Relaxed structures from a DFT study of Be on In's site at the In core of the 90° Shockley partial in InP (F-43m)

They can include metastable forms and reference structures, such as a clean host or a free molecule. Learned potentials proposed many of the starting structures, and made any amorphous part.

The defect in the dipole's cell (BeIn287P288, charge +1), relaxed in r2SCAN:
576
Lattice="20.4103 -20.5032 0.021 22.9027 20.5032 -0.0398 0 0 16.707" pbc="T T T"
In 23.64 -16.655 0.015
P 11.415 -10.668 0.025
In 30.703 -6.432 0.019
In 8.967 -6.347 0.018
P 30.783 -3.865 0.004
P 37.693 -3.936 -0.002
P 8.895 -3.78 0.021
In 3.975 -2.969 0.012
In 1.13 0.433 0.008
In 8.35 0.557 0.042
P 36.882 2.937 -0.006
P 17.409 6.437 -0.007
P 24.593 6.426 -0.01
P 31.88 6.362 0.039
In 34.306 7.25 -0.005
In 19.812 7.275 -0.012
In 27.017 7.274 -0.002
P 12.627 9.741 -0.017
P 19.832 9.826 -0.001
P 27.056 9.837 -0.006
In 15.014 10.602 0.026
In 22.23 10.693 -0.012
In 29.476 10.699 0.009
P 22.186 13.251 -0.016
P 29.455 13.267 -0.012
In 17.383 14.017 -0.007
In 24.591 14.109 -0.02
P 24.467 16.666 -0.035
In 19.64 17.491 -0.031
P 3.561 -0.433 0.079
In 31.865 3.782 0.111
P 14.999 13.156 0.083
In 33.187 -3.088 0.285
P 33.936 -0.616 0.9
P 36.008 -0.629 1.743
P 11.227 3.267 1.822
In 11.469 0.785 1.924
In 12.665 -6.332 2.044
P 12.735 -3.747 1.966
In 15.238 -2.99 2.045
P 30.051 -0.497 2.001
P 22.937 -0.428 2.05
In 25.384 0.448 1.984
In 40.858 0.449 2.04
In 6.839 3.898 1.973
In 9.094 7.229 1.958
P 22.855 20.061 2.049
P 17.635 -17.505 2.091
In 20.049 -16.647 2.096
P 19.917 -14.093 2.094
P 27.094 -14.06 2.065
In 15.031 -13.269 2.1
In 22.326 -13.241 2.091
P 15.035 -10.687 2.096
P 22.288 -10.683 2.086
P 29.455 -10.72 2.057
In 31.851 -9.907 2.076
In 10.21 -9.77 2.118
In 17.465 -9.831 2.096
In 24.689 -9.823 2.084
P 31.844 -7.368 2.086
P 17.519 -7.26 2.098
P 24.722 -7.266 2.081
P 10.223 -7.181 2.108
In 19.948 -6.412 2.087
In 27.124 -6.426 2.08
P 27.229 -3.866 2.069
P 5.245 -3.796 2.109
P 20.099 -3.847 2.087
In 36.516 -3.143 2.1
In 22.527 -2.971 2.072
In 29.625 -3.04 2.089
In 7.663 -2.877 2.126
P 15.752 -0.446 2.09
In 4.835 0.449 2.125
In 18.215 0.436 2.077
P 4.459 2.992 2.056
P 18.456 2.986 2.066
P 25.696 2.995 2.056
In 35.547 3.72 2.08
In 28.156 3.827 2.069
In 13.666 3.932 2.081
In 20.872 3.857 2.068
P 35.507 6.318 2.07
P 20.988 6.411 2.078
P 28.236 6.395 2.079
P 13.811 6.46 2.066
In 30.672 7.24 2.131
In 16.214 7.257 2.088
In 23.395 7.283 2.078
P 16.234 9.8 2.108
P 23.434 9.843 2.079
P 30.701 9.822 2.097
In 18.625 10.659 2.087
In 25.846 10.706 2.08
P 18.584 13.212 2.09
P 25.821 13.269 2.072
In 20.97 14.087 2.074
In 28.237 14.143 2.078
P 20.844 16.643 2.057
In 23.231 17.515 2.05
In 34.224 -6.544 2.216
P 7.322 -0.327 2.218
P 33.033 2.886 2.249
P 34.168 -4.005 2.405
In 32.354 0.416 2.647
P 12.306 -0.427 3.979
In 28.83 0.43 4.032
In 37.093 0.428 3.992
In 28.261 -9.893 4.148
In 11.595 -2.927 4.111
P 26.443 -0.439 4.12
P 39.575 -0.434 4.059
In 1.159 0.439 4.147
In 21.755 0.441 4.148
P 14.876 3.017 4.123
P 36.855 2.972 4.149
In 39.297 3.839 4.132
In 24.486 3.858 4.145
In 10.233 4.002 4.094
P 10.237 6.528 4.122
P 24.45 16.657 4.143
In 19.644 17.529 4.133
P 21.259 -17.513 4.175
In 23.667 -16.657 4.166
P 16.278 -14.103 4.183
P 23.516 -14.105 4.177
In 25.912 -13.251 4.164
In 18.701 -13.249 4.18
P 11.419 -10.68 4.198
P 18.679 -10.687 4.178
P 25.858 -10.699 4.169
In 13.835 -9.777 4.179
In 21.094 -9.835 4.175
P 21.142 -7.273 4.17
P 28.254 -7.345 4.163
P 13.861 -7.189 4.164
In 30.662 -6.596 4.179
In 16.309 -6.369 4.177
In 23.548 -6.405 4.166
In 9.021 -6.245 4.199
P 30.644 -4.071 4.16
P 37.709 -3.901 4.202
P 16.422 -3.793 4.177
P 23.687 -3.847 4.159
P 9.042 -3.632 4.204
In 3.95 -2.977 4.185
In 18.896 -2.977 4.165
In 26.095 -2.988 4.154
P 3.574 -0.433 4.165
P 19.299 -0.433 4.196
In 14.68 0.481 4.222
P 22.057 2.99 4.151
P 29.351 2.95 4.18
P 7.863 3.125 4.151
In 17.285 3.857 4.155
P 17.394 6.404 4.174
P 24.604 6.42 4.158
P 31.876 6.353 4.243
In 34.309 7.234 4.166
In 12.64 7.297 4.161
In 19.795 7.259 4.167
In 27.026 7.282 4.163
P 12.64 9.834 4.166
P 19.824 9.812 4.171
P 27.074 9.851 4.164
In 15.047 10.619 4.206
In 22.221 10.684 4.167
In 29.497 10.732 4.176
P 22.178 13.241 4.161
P 29.504 13.315 4.162
In 17.396 14.047 4.185
In 24.581 14.101 4.157
In 31.849 3.773 4.332
P 15.029 13.157 4.259
In 8.35 0.617 4.407
In 32.929 -3.126 4.484
P 32.255 -0.634 5.124
In 10.81 0.627 5.754
P 30.175 -0.631 5.942
P 36.131 -0.498 6.138
In 40.836 0.436 6.148
P 20.102 -3.847 6.243
In 29.587 -3.126 6.233
In 22.529 -2.975 6.246
P 22.928 -0.432 6.232
In 25.344 0.46 6.229
P 18.456 2.986 6.241
P 25.673 3.005 6.245
P 11.402 3.081 6.165
In 20.87 3.849 6.239
In 28.118 3.856 6.239
P 13.826 6.438 6.237
In 9.056 7.298 6.23
In 23.397 7.272 6.247
P 25.803 13.246 6.244
In 20.977 14.101 6.247
In 28.215 14.109 6.246
P 20.843 16.66 6.225
In 23.232 17.53 6.228
P 22.872 20.081 6.194
P 17.616 -17.515 6.261
In 20.038 -16.662 6.262
P 19.909 -14.104 6.27
P 27.078 -14.054 6.28
In 22.319 -13.254 6.266
In 15.075 -13.224 6.273
P 15.054 -10.655 6.264
P 22.283 -10.694 6.264
P 29.447 -10.663 6.262
In 31.853 -9.872 6.282
In 10.214 -9.769 6.284
In 17.481 -9.816 6.263
In 24.682 -9.832 6.255
P 17.529 -7.251 6.251
P 24.711 -7.276 6.256
P 31.847 -7.332 6.294
P 10.227 -7.178 6.283
In 27.115 -6.458 6.253
In 19.956 -6.406 6.255
In 12.664 -6.303 6.271
P 27.194 -3.901 6.252
P 5.202 -3.841 6.269
P 12.731 -3.709 6.283
In 36.512 -3.046 6.274
In 7.607 -2.916 6.282
In 15.236 -2.914 6.291
P 6.998 -0.425 6.33
In 4.627 0.436 6.306
In 18.101 0.444 6.296
P 4.382 2.99 6.265
In 35.643 3.844 6.281
In 6.749 3.903 6.268
In 13.79 3.893 6.252
P 20.99 6.406 6.251
P 28.225 6.416 6.259
P 35.558 6.406 6.256
In 16.222 7.261 6.27
In 30.659 7.266 6.306
P 16.241 9.806 6.293
P 23.43 9.831 6.252
P 30.697 9.841 6.271
In 18.634 10.657 6.262
In 25.842 10.686 6.252
P 18.597 13.207 6.263
In 34.238 -6.525 6.363
P 15.638 -0.372 6.399
P 33.22 2.942 6.43
P 34.195 -3.981 6.482
In 33.848 0.465 6.819
P 10.553 -0.428 8.09
P 26.638 -0.433 8.242
In 29.127 0.437 8.183
In 37.372 0.406 8.171
In 28.275 -9.809 8.348
P 21.142 -7.265 8.346
P 13.889 -7.219 8.337
In 16.332 -6.397 8.343
In 23.553 -6.401 8.346
P 16.479 -3.839 8.332
P 23.696 -3.837 8.336
In 18.926 -2.985 8.337
In 26.107 -2.965 8.334
In 11.265 -2.898 8.281
P 19.36 -0.449 8.316
P 39.763 -0.446 8.285
In 21.765 0.449 8.311
P 36.889 2.939 8.348
P 7.925 2.993 8.334
P 22.052 2.997 8.334
P 29.385 2.979 8.306
P 14.986 3.114 8.339
In 10.278 3.916 8.3
In 17.36 3.915 8.342
In 24.475 3.87 8.333
In 39.308 3.852 8.328
P 24.592 6.424 8.342
P 10.248 6.459 8.308
In 12.646 7.269 8.328
In 19.829 7.292 8.343
In 34.306 7.252 8.348
P 12.647 9.807 8.337
P 27.051 9.83 8.347
In 22.237 10.7 8.342
P 22.186 13.257 8.338
P 29.44 13.251 8.342
In 17.396 14.033 8.347
In 24.59 14.111 8.334
P 24.46 16.667 8.319
In 19.648 17.5 8.323
P 21.222 -17.519 8.363
In 23.616 -16.652 8.37
P 16.286 -14.092 8.365
P 23.511 -14.094 8.361
In 18.709 -13.242 8.362
In 25.892 -13.195 8.354
P 11.415 -10.665 8.379
P 18.68 -10.679 8.354
P 25.873 -10.646 8.351
In 13.84 -9.796 8.357
In 21.097 -9.829 8.353
P 28.304 -7.256 8.352
In 8.948 -6.364 8.375
In 30.705 -6.427 8.371
P 30.785 -3.86 8.358
P 37.701 -3.922 8.352
P 8.852 -3.808 8.379
In 3.967 -2.973 8.368
P 3.55 -0.434 8.435
In 1.122 0.431 8.364
In 8.162 0.423 8.421
P 31.88 6.363 8.392
P 17.437 6.453 8.352
In 27.015 7.269 8.351
P 19.841 9.84 8.353
In 15.041 10.638 8.381
In 29.47 10.687 8.363
P 15.009 13.185 8.438
In 14.514 0.605 8.538
In 31.865 3.782 8.464
In 33.189 -3.084 8.638
P 33.938 -0.612 9.254
In 12.039 0.638 9.852
P 36.011 -0.624 10.096
P 12.746 -3.695 10.305
In 25.398 0.449 10.329
P 27.08 -14.052 10.426
P 15.036 -10.686 10.448
P 22.29 -10.684 10.443
P 29.447 -10.669 10.431
In 31.855 -9.89 10.44
In 17.467 -9.832 10.444
In 24.69 -9.82 10.446
P 31.846 -7.352 10.443
P 17.521 -7.263 10.439
P 24.722 -7.263 10.436
In 19.949 -6.412 10.435
In 27.125 -6.427 10.443
In 12.668 -6.284 10.395
P 27.228 -3.865 10.425
P 20.103 -3.848 10.43
In 22.529 -2.968 10.42
In 29.625 -3.039 10.444
In 15.274 -2.928 10.398
P 30.048 -0.495 10.354
P 15.914 -0.443 10.421
P 22.958 -0.427 10.383
In 18.28 0.439 10.427
In 40.867 0.451 10.402
P 4.394 2.982 10.433
P 18.482 2.993 10.436
P 25.7 2.998 10.408
P 11.4 3.07 10.413
In 35.549 3.721 10.433
In 28.159 3.829 10.421
In 6.753 3.907 10.4
In 20.882 3.863 10.43
In 13.761 3.965 10.396
P 35.508 6.319 10.423
P 20.999 6.417 10.433
P 28.239 6.397 10.433
P 13.836 6.493 10.432
In 9.059 7.295 10.391
In 16.239 7.278 10.439
In 23.402 7.287 10.433
P 23.435 9.845 10.433
In 18.636 10.672 10.443
In 25.846 10.703 10.435
P 18.59 13.223 10.446
P 25.814 13.265 10.427
In 20.976 14.094 10.43
In 28.229 14.132 10.434
P 20.847 16.65 10.413
In 23.235 17.519 10.41
P 22.868 20.067 10.419
P 17.64 -17.504 10.45
In 20.055 -16.647 10.463
P 19.919 -14.093 10.451
In 15.032 -13.268 10.453
In 22.326 -13.242 10.454
In 10.214 -9.759 10.472
P 10.232 -7.17 10.46
P 5.227 -3.811 10.467
In 36.519 -3.137 10.455
In 7.646 -2.908 10.505
In 4.792 0.441 10.508
In 30.675 7.243 10.485
P 16.246 9.82 10.464
P 30.705 9.826 10.451
In 34.227 -6.534 10.573
P 7.247 -0.371 10.645
P 33.033 2.887 10.602
P 34.17 -3.996 10.761
In 32.353 0.417 11
P 12.306 -0.362 12.257
In 37.092 0.429 12.347
P 39.574 -0.434 12.414
In 28.829 0.431 12.388
P 16.278 -14.103 12.536
P 23.517 -14.106 12.542
In 25.912 -13.25 12.541
In 18.701 -13.248 12.536
P 18.678 -10.686 12.53
P 25.857 -10.698 12.531
In 28.262 -9.894 12.543
In 13.833 -9.77 12.527
In 21.093 -9.833 12.529
P 21.14 -7.271 12.522
P 28.253 -7.345 12.531
P 13.861 -7.182 12.507
In 30.661 -6.595 12.541
In 16.315 -6.384 12.522
In 23.546 -6.402 12.521
P 30.642 -4.07 12.517
P 16.44 -3.818 12.516
P 23.686 -3.843 12.511
In 3.953 -2.978 12.549
In 18.909 -2.984 12.514
In 26.094 -2.983 12.509
In 11.631 -2.841 12.459
P 19.406 -0.453 12.523
P 26.441 -0.435 12.477
In 1.168 0.44 12.528
In 14.711 0.437 12.461
In 21.828 0.444 12.503
P 14.874 2.996 12.489
P 22.075 2.996 12.511
P 29.351 2.952 12.533
P 36.854 2.972 12.504
P 7.869 3.112 12.508
In 17.272 3.85 12.51
In 39.297 3.839 12.488
In 24.499 3.864 12.502
In 10.247 3.976 12.547
P 17.4 6.4 12.526
P 24.611 6.426 12.514
P 10.247 6.509 12.481
In 34.309 7.236 12.518
In 12.642 7.305 12.519
In 19.798 7.259 12.518
In 27.033 7.287 12.518
P 12.639 9.841 12.526
P 19.827 9.813 12.527
P 27.08 9.856 12.518
In 22.223 10.685 12.522
In 29.502 10.739 12.53
P 22.18 13.242 12.517
P 29.513 13.322 12.515
In 17.396 14.049 12.54
In 24.583 14.102 12.513
P 24.452 16.658 12.502
In 19.644 17.53 12.489
P 21.262 -17.513 12.55
In 23.67 -16.658 12.568
P 11.419 -10.678 12.55
In 9.032 -6.229 12.551
P 37.709 -3.899 12.557
P 9.071 -3.619 12.562
P 3.585 -0.432 12.574
P 31.877 6.355 12.597
In 15.047 10.622 12.559
P 15.029 13.16 12.615
In 31.849 3.774 12.685
In 32.928 -3.125 12.841
In 8.385 0.607 12.765
P 32.252 -0.634 13.478
In 10.882 0.773 14.042
P 30.172 -0.63 14.298
P 36.126 -0.502 14.49
In 40.829 0.435 14.506
In 13.651 3.883 14.53
P 17.612 -17.515 14.619
In 20.033 -16.66 14.627
P 19.907 -14.102 14.627
P 27.095 -14.065 14.635
In 22.317 -13.251 14.627
In 15.073 -13.224 14.624
P 15.052 -10.655 14.612
P 22.279 -10.691 14.62
P 29.459 -10.722 14.632
In 31.847 -9.885 14.648
In 10.216 -9.767 14.638
In 17.481 -9.819 14.617
In 24.679 -9.83 14.614
P 17.529 -7.256 14.605
P 24.707 -7.274 14.612
P 10.232 -7.176 14.634
In 27.112 -6.453 14.615
In 19.956 -6.41 14.61
In 12.668 -6.304 14.618
P 27.191 -3.897 14.608
P 5.227 -3.825 14.626
P 20.107 -3.849 14.599
P 12.735 -3.713 14.628
In 29.584 -3.126 14.589
In 36.508 -3.05 14.629
In 15.245 -2.996 14.632
In 22.533 -2.974 14.603
In 7.637 -2.901 14.637
P 15.771 -0.457 14.597
P 22.945 -0.433 14.611
In 18.234 0.437 14.587
In 25.357 0.464 14.596
P 4.454 2.997 14.642
P 18.459 2.987 14.596
P 25.68 3.009 14.603
In 35.64 3.844 14.633
In 20.878 3.853 14.594
In 28.124 3.86 14.595
P 13.82 6.426 14.589
P 20.991 6.409 14.605
P 28.228 6.42 14.615
P 35.556 6.405 14.609
In 9.1 7.22 14.646
In 16.208 7.254 14.608
In 23.4 7.275 14.601
P 16.236 9.798 14.646
P 23.434 9.834 14.607
P 30.699 9.845 14.626
In 18.628 10.651 14.615
In 25.847 10.693 14.606
P 18.595 13.202 14.618
P 25.813 13.254 14.599
In 20.974 14.097 14.602
In 28.228 14.121 14.597
P 20.841 16.656 14.581
In 23.23 17.527 14.586
P 22.863 20.077 14.558
P 31.844 -7.343 14.652
In 34.234 -6.533 14.72
In 4.694 0.445 14.693
In 6.845 3.89 14.68
In 30.661 7.27 14.661
P 34.192 -3.988 14.837
P 7.092 -0.399 14.753
P 33.218 2.941 14.784
P 11.248 3.202 14.764
In 33.845 0.464 15.173
P 10.881 -0.349 16.477
In 29.129 0.438 16.541
In 37.364 0.404 16.524
P 39.751 -0.455 16.637
P 26.639 -0.431 16.609
Be 10.247 3.956 16.621
P 21.24 -17.517 16.715
P 16.282 -14.091 16.717
P 23.518 -14.097 16.713
In 18.704 -13.24 16.716
In 25.904 -13.203 16.702
P 18.675 -10.677 16.711
P 25.876 -10.652 16.702
In 13.841 -9.805 16.708
In 21.092 -9.827 16.708
In 28.283 -9.826 16.698
P 21.139 -7.263 16.704
P 28.305 -7.269 16.703
P 13.89 -7.23 16.685
In 16.334 -6.415 16.702
In 23.55 -6.4 16.702
P 16.484 -3.85 16.697
P 23.695 -3.837 16.694
In 18.934 -2.996 16.693
In 26.105 -2.961 16.691
In 11.317 -2.884 16.655
P 19.342 -0.453 16.692
In 21.761 0.446 16.682
In 15.067 0.69 16.683
P 22.052 2.994 16.688
P 29.386 2.979 16.662
P 8.229 3.127 16.684
P 14.881 3.157 16.668
In 17.333 3.902 16.684
In 24.478 3.871 16.688
In 39.299 3.853 16.681
P 10.246 6.172 16.658
In 12.563 7.187 16.668
